Relaxed surfaces of Zr2FeCo3 (R-3m)

Miller indices refer to the conventional cell with roughly a = 4.9 Å, c = 11.6 Å. A slab's termination, or an adsorbate's site, needn't be the most stable one. Unless it was free, the lattice is the bulk crystal's, which may come from another functional.

A (10-11) slab (18 Co, 6 Fe and 12 Zr atoms, net moment 30.2 μB), relaxed in r2SCAN with the first 16 atoms held:
36
Lattice="5.0038 0 0 0 8.4108 0 0 0 27.2094" pbc="T T F"
Zr 2.502 2.667 11.57
Zr 0 6.872 11.57
Co 0 4.075 12.085
Co 2.502 8.281 12.085
Zr 0 1.278 12.6
Zr 2.502 5.484 12.6
Fe 2.502 1.228 14.12
Co 1.251 3.331 14.12
Co 3.753 3.331 14.12
Fe 0 5.434 14.12
Co 1.251 7.537 14.12
Co 3.753 7.537 14.12
Zr 0 1.178 15.64
Zr 2.502 5.384 15.64
Co 2.502 2.587 16.155
Co 0 6.792 16.155
Zr 0 4.183 7.709
Co 0 1.611 8.114
Co 2.502 5.263 8.183
Zr 2.502 2.397 8.502
Zr 0 7.336 8.47
Fe 2.502 6.918 10.016
Co 1.242 0.589 10.08
Co 3.761 0.589 10.08
Fe 0 2.725 10.113
Co 1.24 4.797 10.092
Co 3.764 4.797 10.092
Zr 2.502 8.202 16.595
Zr 0 3.97 16.988
Co 1.249 1.676 18.136
Co 3.755 1.676 18.136
Fe 2.502 3.86 18.192
Co 1.284 6.058 18.164
Co 3.72 6.058 18.164
Fe 0 8.078 18.168
Zr 2.502 8.065 19.521

A (10-11) slab (9 Co, 3 Fe and 6 Zr atoms, net moment 15.5 μB), relaxed in r2SCAN with the first 6 atoms held:
18
Lattice="4.8934 0 0 -2.3349 4.3003 0 0 0 25.6896" pbc="T T F"
Co 1.391 0.628 11.57
Fe 0.223 2.778 11.57
Co 2.67 2.778 11.57
Zr 3.881 0.603 13.09
Co -0.944 3.473 13.605
Zr 1.46 2.043 14.12
Fe 2.532 1.405 7.546
Co 0.132 1.343 7.684
Co 1.441 3.543 7.684
Zr -1.023 3.52 8.859
Co 1.417 2.068 9.582
Zr 3.806 0.647 10.062
Co -0.944 2.024 15.639
Co 0.329 4.164 15.639
Fe -2.104 4.163 15.656
Zr 1.564 1.981 17.131
Co 3.994 0.535 17.643
Zr -0.861 3.423 18.124

A (01-12) slab (18 Co, 6 Fe and 12 Zr atoms, net moment 31.1 μB), relaxed in r2SCAN:
36
Lattice="4.8934 0 0 0 10.0077 0 0 0 25.4929" pbc="T T F"
Fe 2.466 7.474 7.647
Co 4.774 7.456 7.858
Zr 3.895 9.964 8.345
Zr 3.854 4.989 8.417
Co 1.42 1.229 9.215
Co 1.355 8.789 9.241
Co 1.366 6.201 9.274
Co 1.348 3.576 9.368
Zr 3.894 2.463 10.111
Zr 3.761 7.504 10.169
Co 2.694 9.998 10.936
Fe 0.212 4.996 11.002
Co 2.671 4.988 10.972
Fe 0.219 10.001 11.007
Zr 1.473 2.517 11.892
Zr 1.36 7.495 11.948
Co 3.976 1.269 12.723
Co 3.949 3.753 12.746
Co 3.949 8.757 12.746
Co 3.923 6.237 12.77
Zr 1.645 0.011 13.545
Zr 1.533 4.989 13.601
Co 0.335 2.518 14.521
Fe 2.793 2.51 14.491
Fe 2.787 7.512 14.485
Co 0.312 7.515 14.557
Zr 4.138 0.002 15.324
Zr 4.005 5.043 15.382
Co 1.657 3.93 16.125
Co 1.64 1.304 16.219
Co 1.585 6.277 16.278
Co 1.651 8.724 16.252
Zr 4.044 2.517 17.076
Zr 4.004 7.549 17.148
Co 3.124 0.049 17.635
Fe 0.539 0.031 17.845

A (20-25) slab (42 Co, 14 Fe and 28 Zr atoms, net moment 71.2 μB), relaxed in r2SCAN:
84
Lattice="5.0038 0 0 0 21.4064 0 0 0 26.1934" pbc="T T F"
Fe 0 0.216 7.693
Zr 0 4.545 7.947
Zr 2.502 15.671 7.915
Co 0 7.299 8.408
Co 2.502 18.29 8.399
Co 1.26 2.079 8.5
Co 3.744 2.079 8.5
Co 1.237 12.72 8.57
Co 3.767 12.72 8.57
Zr 2.502 20.843 8.825
Zr 0 9.942 8.869
Zr 2.502 7.904 9.049
Zr 0 18.813 8.999
Fe 0 14.711 9.115
Fe 2.502 3.932 9.249
Co 2.502 11.033 9.75
Co 0 0.39 9.938
Co 1.258 16.577 9.891
Co 3.745 16.577 9.891
Co 1.224 5.769 9.975
Co 3.78 5.769 9.975
Zr 2.502 14.01 10.461
Zr 0 3.248 10.65
Fe 0 7.775 10.709
Fe 2.502 18.542 10.687
Zr 0 12.235 10.832
Zr 2.502 1.543 10.99
Co 1.274 9.68 11.398
Co 3.73 9.68 11.398
Co 0 15.102 11.483
Co 1.243 20.428 11.483
Co 3.76 20.428 11.483
Co 2.502 4.355 11.616
Zr 2.502 7.212 12.023
Zr 0 17.962 11.972
Fe 2.502 11.636 12.25
Fe 0 0.94 12.37
Zr 2.502 16.247 12.447
Zr 0 5.537 12.593
Co 1.251 13.616 13.006
Co 3.753 13.616 13.006
Co 0 8.262 13.097
Co 2.502 18.965 13.097
Co 1.251 2.907 13.188
Co 3.753 2.907 13.188
Zr 0 10.986 13.601
Zr 2.502 0.276 13.746
Fe 0 15.583 13.824
Fe 2.502 4.887 13.943
Zr 2.502 9.312 14.171
Zr 0 19.967 14.221
Co 2.502 12.169 14.577
Co 0 1.422 14.71
Co 1.243 17.502 14.711
Co 3.76 17.502 14.711
Co 1.274 6.843 14.795
Co 3.73 6.843 14.795
Zr 2.502 14.981 15.203
Zr 0 4.288 15.362
Fe 0 8.748 15.485
Zr 0 13.276 15.544
Fe 2.502 19.388 15.506
Zr 2.502 2.514 15.732
Co 1.224 10.754 16.219
Co 3.78 10.754 16.219
Co 0 16.133 16.255
Co 1.258 21.353 16.302
Co 3.745 21.353 16.302
Co 2.502 5.491 16.444
Fe 2.502 12.592 16.944
Fe 0 1.813 17.078
Zr 2.502 8.619 17.145
Zr 0 19.117 17.194
Zr 0 6.581 17.325
Zr 2.502 17.086 17.369
Co 1.237 3.803 17.623
Co 3.767 3.803 17.623
Co 1.26 14.444 17.693
Co 3.744 14.444 17.693
Co 0 9.224 17.786
Co 2.502 19.64 17.795
Zr 0 11.979 18.247
Zr 2.502 0.853 18.279
Fe 0 16.307 18.501

A (11-23) slab (30 Co, 10 Fe and 20 Zr atoms, net moment 52.9 μB), relaxed in r2SCAN:
60
Lattice="4.8934 0 0 0.2235 16.5614 0 0 0 25.5677" pbc="T T F"
Co 3.831 1.804 7.909
Zr 1.568 14.625 8.247
Zr 3.966 6.25 8.274
Co 3.985 16.114 8.554
Zr 1.369 1.145 8.724
Fe 2.505 3.777 8.662
Co 4.909 3.808 8.716
Co 1.446 7.917 8.669
Fe 0.174 12.07 8.66
Co 2.567 12.052 8.691
Zr 3.876 9.347 8.769
Co 3.955 13.941 9.549
Co 1.414 5.635 9.596
Zr 3.837 1.834 10.436
Zr 1.45 10.129 10.391
Co 2.699 7.461 10.633
Co 0.374 15.748 10.624
Co 1.429 3.35 10.738
Fe 0.205 7.487 10.659
Co 3.934 11.638 10.669
Fe 2.77 15.78 10.665
Zr 1.514 13.151 10.906
Zr 3.863 4.852 10.966
Co 1.412 1.087 11.713
Co 3.935 9.372 11.669
Zr 3.986 13.892 12.538
Zr 1.455 5.604 12.565
Co 0.316 11.242 12.744
Fe 0.244 2.95 12.813
Co 2.689 2.948 12.823
Co 3.949 7.095 12.784
Fe 2.762 11.24 12.754
Co 1.614 15.376 12.784
Zr 3.913 0.298 13.029
Zr 1.55 8.586 13.003
Co 3.964 4.818 13.898
Co 1.594 13.103 13.855
Zr 4.035 9.338 14.601
Zr 1.491 1.04 14.662
Co 1.577 10.84 14.829
Co 3.964 2.552 14.899
Co 0.307 6.729 14.935
Fe 2.8 6.703 14.908
Fe 0.459 14.972 14.903
Co 2.855 15.003 14.943
Zr 4.061 12.356 15.132
Zr 1.555 4.061 15.177
Co 3.944 0.249 16.019
Co 1.591 8.555 15.971
Zr 4.023 4.843 16.798
Zr 1.636 13.045 16.843
Co 0.438 2.138 16.877
Fe 2.831 2.12 16.908
Co 1.56 6.273 16.898
Fe 0.5 10.414 16.905
Co 2.99 10.382 16.852
Co 4.137 14.637 17.014
Zr 3.933 7.94 17.294
Zr 1.661 16.127 17.321
Co 4.068 12.386 17.659

A (0001) slab (9 Co, 3 Fe and 6 Zr atoms, net moment 15.7 μB), relaxed in r2SCAN with the first 6 atoms held:
18
Lattice="5.0038 0 0 -2.5019 4.3335 0 0 0 25.3489" pbc="T T F"
Co 1.251 0.722 11.45
Co 3.753 0.722 11.45
Co 2.502 2.889 11.45
Zr 0 2.889 12.949
Fe 0 0 13.424
Zr 2.502 1.444 13.899
Co 2.502 0.03 7.643
Co 1.277 2.152 7.643
Co 3.727 2.152 7.643
Zr 0 0 8.796
Fe 2.502 1.444 9.523
Zr 0 2.889 9.957
Co 0 1.432 15.419
Co -1.262 3.617 15.419
Co 1.262 3.617 15.419
Zr 2.502 1.444 16.876
Fe 0 2.889 17.311
Zr 0 0 17.812

A (10-14) slab (15 Co, 5 Fe and 10 Zr atoms, net moment 25.8 μB), relaxed in r2SCAN with the first 12 atoms held:
30
Lattice="5.0038 0 0 0 6.9988 0 0 0 26.0198" pbc="T T F"
Zr 2.502 0.612 11.183
Zr 0 2.341 11.153
Co 1.251 4.976 11.168
Co 3.753 4.976 11.168
Co 2.502 3.187 12.391
Fe 0 6.686 12.391
Co 1.251 1.398 13.614
Co 3.753 1.398 13.614
Zr 0 4.033 13.629
Zr 2.502 5.762 13.598
Fe 2.502 3.109 14.836
Co 0 6.608 14.836
Fe 0 6.883 7.641
Co 2.502 3.203 7.687
Zr 0 4.056 8.615
Zr 2.502 5.992 8.635
Co 1.254 1.528 8.766
Co 3.75 1.528 8.766
Co 0 6.697 9.949
Fe 2.502 3.314 9.964
Zr 2.502 0.442 16.035
Zr 0 2.23 16.03
Co 1.262 4.825 16.111
Co 3.742 4.825 16.111
Fe 0 6.46 17.322
Co 2.502 3.173 17.409
Co 1.229 1.33 18.188
Co 3.775 1.33 18.188
Zr 0 3.901 18.534
Zr 2.502 5.826 18.57

A (02-21) slab (30 Co, 10 Fe and 20 Zr atoms, net moment 53.4 μB), relaxed in r2SCAN:
60
Lattice="5.0038 0 0 0 16.0601 0 0 0 25.6569" pbc="T T F"
Fe 0 0.113 7.676
Zr 0 4.122 8.217
Zr 2.502 12.428 8.315
Co 2.502 5.878 8.633
Co 0 13.945 8.587
Co 1.236 1.833 8.706
Co 3.767 1.833 8.706
Zr 0 7.237 8.792
Co 1.342 9.863 8.781
Co 3.662 9.863 8.781
Zr 2.502 15.476 8.768
Fe 2.502 3.655 9.619
Fe 0 11.731 9.614
Zr 2.502 7.903 10.407
Zr 0 16.004 10.49
Co 1.23 5.421 10.661
Co 3.774 5.421 10.661
Co 0 9.438 10.681
Co 1.269 13.49 10.666
Co 3.735 13.49 10.666
Co 2.502 1.422 10.781
Zr 0 2.945 10.994
Zr 2.502 10.925 10.953
Fe 0 7.236 11.709
Fe 2.502 15.287 11.771
Zr 2.502 3.588 12.542
Zr 0 11.626 12.529
Co 0 5.048 12.828
Co 1.248 9.053 12.792
Co 3.756 9.053 12.792
Co 2.502 13.078 12.828
Co 1.248 1.043 12.865
Co 3.756 1.043 12.865
Zr 2.502 6.509 13.115
Zr 0 14.53 13.128
Fe 0 2.86 13.948
Fe 2.502 10.869 13.886
Zr 0 7.152 14.663
Zr 2.502 15.231 14.704
Co 2.502 8.674 14.876
Co 0 0.658 14.976
Co 1.23 4.675 14.995
Co 3.774 4.675 14.995
Co 1.269 12.666 14.991
Co 3.735 12.666 14.991
Zr 0 10.152 15.167
Zr 2.502 2.193 15.25
Fe 2.502 6.442 16.038
Fe 0 14.426 16.043
Co 1.342 0.233 16.876
Co 3.662 0.233 16.876
Zr 0 2.859 16.865
Zr 2.502 10.68 16.889
Co 2.502 4.218 17.024
Co 1.236 8.263 16.951
Co 3.767 8.263 16.951
Co 0 12.211 17.07
Zr 2.502 13.728 17.342
Zr 0 5.974 17.44
Fe 0 9.984 17.981

A (01-15) slab (30 Co, 10 Fe and 20 Zr atoms, net moment 52.8 μB), relaxed in r2SCAN:
60
Lattice="5.0038 0 0 0 16.4636 0 0 0 25.3957" pbc="T T F"
Co 2.502 2.711 7.841
Zr 2.502 14.96 8.178
Zr 0 6.516 8.258
Co 1.212 0.878 8.615
Co 3.792 0.878 8.615
Fe 2.502 5.04 8.6
Fe 0 13.31 8.608
Zr 0 3.43 8.669
Co 1.174 9.131 8.761
Co 3.83 9.131 8.761
Zr 2.502 11.785 8.779
Co 2.502 7.236 9.493
Co 0 15.456 9.485
Zr 2.502 2.776 10.359
Zr 0 11.038 10.382
Co 1.225 5.37 10.59
Co 3.779 5.37 10.59
Co 1.278 13.595 10.576
Co 3.726 13.595 10.576
Fe 0 1.26 10.678
Fe 2.502 9.477 10.655
Zr 0 7.985 10.868
Zr 2.502 16.183 10.874
Co 0 3.472 11.633
Co 2.502 11.702 11.636
Zr 2.502 7.17 12.419
Zr 0 15.393 12.372
Co 1.249 1.554 12.697
Co 3.755 1.554 12.697
Fe 0 5.685 12.698
Co 1.249 9.816 12.699
Co 3.755 9.816 12.699
Fe 2.502 13.917 12.698
Zr 2.502 4.199 12.977
Zr 0 12.44 13.023
Co 0 7.898 13.762
Co 2.502 16.131 13.76
Zr 0 3.384 14.528
Zr 2.502 11.65 14.522
Fe 2.502 1.892 14.741
Fe 0 10.11 14.718
Co 1.225 6 14.806
Co 3.779 6 14.806
Co 1.278 14.238 14.82
Co 3.726 14.238 14.82
Zr 0 0.332 15.014
Zr 2.502 8.593 15.037
Co 2.502 4.133 15.903
Co 0 12.378 15.911
Co 1.174 2.239 16.635
Co 3.83 2.239 16.635
Zr 2.502 16.048 16.617
Zr 0 7.94 16.726
Fe 2.502 6.33 16.796
Co 1.212 10.492 16.78
Co 3.792 10.492 16.78
Fe 0 14.524 16.788
Zr 0 4.854 17.138
Zr 2.502 12.873 17.218
Co 2.502 8.659 17.554

A (21-31) slab (42 Co, 14 Fe and 28 Zr atoms, net moment 74.4 μB), relaxed in r2SCAN:
84
Lattice="4.8934 0 0 -0.6704 21.574 0 0 0 26.3572" pbc="T T F"
Co 3.48 4.8 7.773
Zr 3.601 0.022 7.884
Zr 0.869 10.744 7.9
Fe 2.331 2.7 8.442
Co 4.752 2.585 8.518
Co 1.082 8.1 8.467
Fe -0.401 13.477 8.456
Co 3.122 18.872 8.456
Co 2.022 13.421 8.564
Zr 1.042 5.318 8.858
Zr 3.113 16.097 8.873
Zr 3.507 7.33 9.038
Co 1.193 0.719 9.105
Co 3.346 11.515 9.112
Zr 0.708 18.082 9.156
Co 0.708 15.123 9.797
Co 3.496 4.237 9.938
Co -0.287 9.624 9.981
Fe 2.171 9.619 9.986
Co 1.8 20.394 9.962
Fe 4.257 20.394 9.985
Zr 3.58 1.319 10.595
Zr 0.815 12.136 10.589
Co 0.962 7.607 10.731
Co 3.07 18.404 10.755
Zr 3.234 13.917 10.934
Zr 1.108 3.095 10.97
Fe 4.68 5.648 11.52
Co 2.222 5.654 11.517
Fe 1.889 16.444 11.484
Co 4.351 16.449 11.486
Co 1.175 0.226 11.609
Co 3.285 11.027 11.623
Zr 3.347 8.095 12.062
Zr 0.572 18.924 12.112
Co 0.726 14.472 12.332
Co 3.499 3.662 12.368
Zr 0.885 9.849 12.61
Zr 3.006 20.648 12.63
Fe 2.328 1.637 13.192
Co 4.786 1.644 13.189
Co 0.944 7.055 13.179
Co 1.995 12.466 13.168
Fe 4.454 12.472 13.165
Co 3.055 17.842 13.179
Zr 1.003 4.261 13.747
Zr 3.105 15.036 13.727
Co 3.282 10.448 13.989
Co 0.491 21.212 14.025
Zr 0.646 16.759 14.245
Zr 3.434 6.015 14.295
Co 3.496 3.083 14.734
Co 0.713 13.883 14.748
Fe 2.101 8.462 14.837
Co 4.559 8.455 14.84
Co 1.76 19.235 14.871
Fe 4.222 19.24 14.873
Zr 3.547 0.192 15.424
Zr 0.78 11.015 15.387
Co 0.926 6.503 15.627
Co 3.041 17.279 15.602
Zr 1.073 1.974 15.768
Zr 3.201 12.791 15.762
Co 2.175 4.486 16.376
Fe 4.61 4.49 16.371
Co 3.285 9.873 16.42
Fe 1.854 15.29 16.372
Co 4.311 15.29 16.396
Co 0.51 20.561 16.56
Co 3.435 2.594 17.246
Zr 0.509 17.602 17.202
Zr 3.275 6.779 17.319
Co 0.695 13.391 17.252
Zr 0.846 8.792 17.499
Zr 2.998 19.587 17.484
Co 4.76 0.689 17.794
Co 2.029 11.525 17.839
Fe 2.289 0.633 17.901
Co 0.806 6.01 17.89
Fe 4.451 11.41 17.915
Co 2.989 16.811 17.901
Zr 1.019 3.366 18.457
Zr 3.18 14.088 18.473
Co 3.301 9.309 18.584

A (11-20) slab (15 Co, 5 Fe and 10 Zr atoms, net moment 26.6 μB), relaxed in r2SCAN with the first 12 atoms held:
30
Lattice="4.8934 0 0 -0.2235 6.9952 0 0 0 26.2586" pbc="T T F"
Co 1.167 1.749 11.253
Co 3.502 5.246 11.253
Fe 0 0 12.504
Co 2.447 0 12.504
Zr 3.571 2.612 12.504
Zr 1.099 4.383 12.504
Co 1.167 1.749 13.755
Co 3.502 5.246 13.755
Zr 3.657 0.885 15.006
Co -0.112 3.498 15.006
Fe 2.335 3.498 15.006
Zr 1.013 6.11 15.006
Zr 3.539 2.519 7.519
Zr 1.131 4.477 7.519
Fe 0 0 7.679
Co 2.447 0 7.76
Co 1.139 1.839 8.643
Co 3.531 5.157 8.643
Zr 3.661 0.902 10.031
Co -0.112 3.498 9.981
Fe 2.335 3.498 9.981
Zr 1.009 6.093 10.031
Co 1.151 1.797 16.246
Co 3.519 5.198 16.246
Fe 0 0 17.429
Co 2.447 0 17.44
Zr 3.548 2.499 17.594
Zr 1.121 4.496 17.594
Co 1.144 1.75 18.574
Co 3.526 5.245 18.574

A (12-32) slab (42 Co, 14 Fe and 28 Zr atoms, net moment 73.2 μB), relaxed in r2SCAN:
84
Lattice="8.6036 0 0 2.5289 12.6108 0 0 0 26.0507" pbc="T T F"
Fe 5.4 6.337 7.596
Co 1.413 6.421 7.735
Zr 6.635 2.357 8.042
Zr 3.465 8.479 7.995
Co 6.203 8.372 8.447
Co 3.504 5.424 8.534
Co 0.735 2.117 8.578
Co 9.108 11.822 8.611
Zr 3.464 2.537 8.741
Zr 8.967 8.8 8.681
Fe 1.357 4.407 9.14
Co 5.532 4.368 9.077
Co 2.387 10.578 9.138
Fe 6.871 10.701 9.133
Zr 4.476 12.241 9.109
Zr 7.649 5.989 9.179
Co 4.92 0.429 9.688
Co 7.821 3.479 9.949
Co 1.959 6.706 9.88
Co 4.751 9.781 9.867
Zr 7.911 0.687 10.286
Zr 4.89 7.003 10.298
Co 1.444 2.546 10.724
Fe 5.674 2.556 10.666
Fe 2.64 8.858 10.696
Co 6.985 8.865 10.685
Zr 9 10.762 11.043
Zr 3.452 4.452 11.121
Co 3.59 1.603 11.409
Co 9.124 7.929 11.431
Co 3.329 11.104 11.432
Co 6.345 4.773 11.459
Zr 6.114 11.547 11.719
Zr 9.158 5.19 11.794
Fe 1.46 0.663 12.25
Co 5.751 0.705 12.214
Fe 7.022 6.984 12.22
Co 2.721 7.012 12.257
Zr 4.835 8.946 12.649
Zr 7.863 2.571 12.676
Co 2.137 2.91 13.035
Co 4.902 6.072 13.025
Co 7.668 9.235 13.015
Co 10.469 12.378 13.025
Zr 4.97 3.199 13.402
Zr 1.941 9.574 13.375
Co 7.084 5.133 13.794
Fe 2.783 5.161 13.831
Co 4.054 11.439 13.837
Fe 8.344 11.482 13.801
Zr 3.69 0.598 14.332
Zr 9.251 6.955 14.256
Co 6.476 1.04 14.618
Co 9.284 4.215 14.619
Co 3.459 7.372 14.591
Co 6.215 10.541 14.642
Zr 6.353 7.693 14.929
Zr 0.805 1.382 15.008
Co 8.361 9.599 15.326
Co 2.82 3.28 15.366
Fe 7.165 3.286 15.355
Fe 4.13 9.588 15.384
Zr 4.915 5.141 15.752
Zr 10.497 11.457 15.764
Co 1.984 8.666 16.102
Co 5.054 2.363 16.184
Co 7.846 5.438 16.171
Co 4.885 11.715 16.363
Fe 2.933 1.443 16.917
Co 7.418 1.567 16.913
Zr 2.156 6.156 16.872
Fe 8.448 7.737 16.911
Zr 7.858 12.514 16.942
Co 4.273 7.776 16.973
Zr 6.34 9.608 17.31
Co 0.697 0.323 17.439
Zr 0.837 3.344 17.37
Co 6.301 6.721 17.517
Co 9.07 10.027 17.473
Co 3.601 3.772 17.603
Zr 3.17 9.787 18.009
Zr 6.339 3.665 18.056
Co 8.392 5.724 18.316
Fe 4.405 5.807 18.455

A (10-17) slab (42 Co, 14 Fe and 28 Zr atoms, net moment 75.1 μB), relaxed in r2SCAN:
84
Lattice="5.0038 0 0 0 21.7107 0 0 0 26.0365" pbc="T T F"
Co 2.502 1.826 7.729
Zr 0 8.224 7.786
Zr 2.502 19.306 7.846
Fe 0 5.462 8.381
Fe 2.502 16.451 8.399
Co 1.241 21.673 8.549
Co 3.763 21.673 8.549
Co 1.224 10.802 8.575
Co 3.78 10.802 8.575
Zr 0 2.563 8.77
Zr 2.502 13.547 8.85
Co 2.502 8.851 8.99
Zr 2.502 4.47 9.05
Zr 0 15.475 9.111
Co 0 19.744 9.076
Co 1.266 6.9 9.762
Co 3.738 6.9 9.762
Fe 0 12.512 9.812
Co 1.245 17.835 9.85
Co 3.758 17.835 9.85
Fe 2.502 1.55 9.957
Zr 0 9.475 10.482
Co 0 4.869 10.601
Co 2.502 15.797 10.633
Zr 2.502 20.352 10.617
Zr 2.502 11.225 10.832
Zr 0 0.372 10.953
Co 1.239 2.933 11.441
Co 3.765 2.933 11.441
Fe 2.502 8.3 11.429
Co 1.254 13.824 11.382
Co 3.75 13.824 11.382
Fe 0 19.196 11.544
Zr 2.502 5.387 11.926
Zr 0 16.281 11.99
Co 0 11.818 12.205
Co 2.502 0.949 12.317
Zr 0 7.085 12.352
Zr 2.502 17.955 12.46
Fe 0 4.311 13.018
Co 1.25 9.734 12.952
Co 3.754 9.734 12.952
Fe 2.502 15.166 13.018
Co 1.25 20.599 13.084
Co 3.754 20.599 13.084
Zr 2.502 12.377 13.576
Zr 0 1.537 13.685
Co 2.502 7.673 13.719
Co 0 18.515 13.831
Zr 0 14.051 14.047
Zr 2.502 3.235 14.111
Fe 0 11.137 14.493
Fe 2.502 0.321 14.608
Co 1.239 5.689 14.596
Co 3.765 5.689 14.596
Co 1.254 16.508 14.655
Co 3.75 16.508 14.655
Zr 0 8.25 15.084
Zr 2.502 19.108 15.204
Co 0 3.753 15.436
Zr 2.502 9.981 15.42
Co 2.502 14.535 15.403
Zr 0 20.858 15.554
Fe 2.502 7.072 16.079
Co 1.245 12.497 16.186
Co 3.758 12.497 16.186
Fe 0 17.82 16.225
Co 1.266 1.722 16.274
Co 3.738 1.722 16.274
Zr 0 14.857 16.925
Zr 2.502 4.152 16.986
Co 0 10.588 16.961
Co 2.502 21.482 17.047
Zr 2.502 16.785 17.186
Zr 0 6.059 17.266
Co 1.241 8.66 17.488
Co 3.763 8.66 17.488
Co 1.224 19.531 17.462
Co 3.78 19.531 17.462
Fe 2.502 13.882 17.638
Fe 0 3.16 17.656
Zr 2.502 11.026 18.191
Zr 0 0.398 18.251
Co 2.502 6.796 18.308
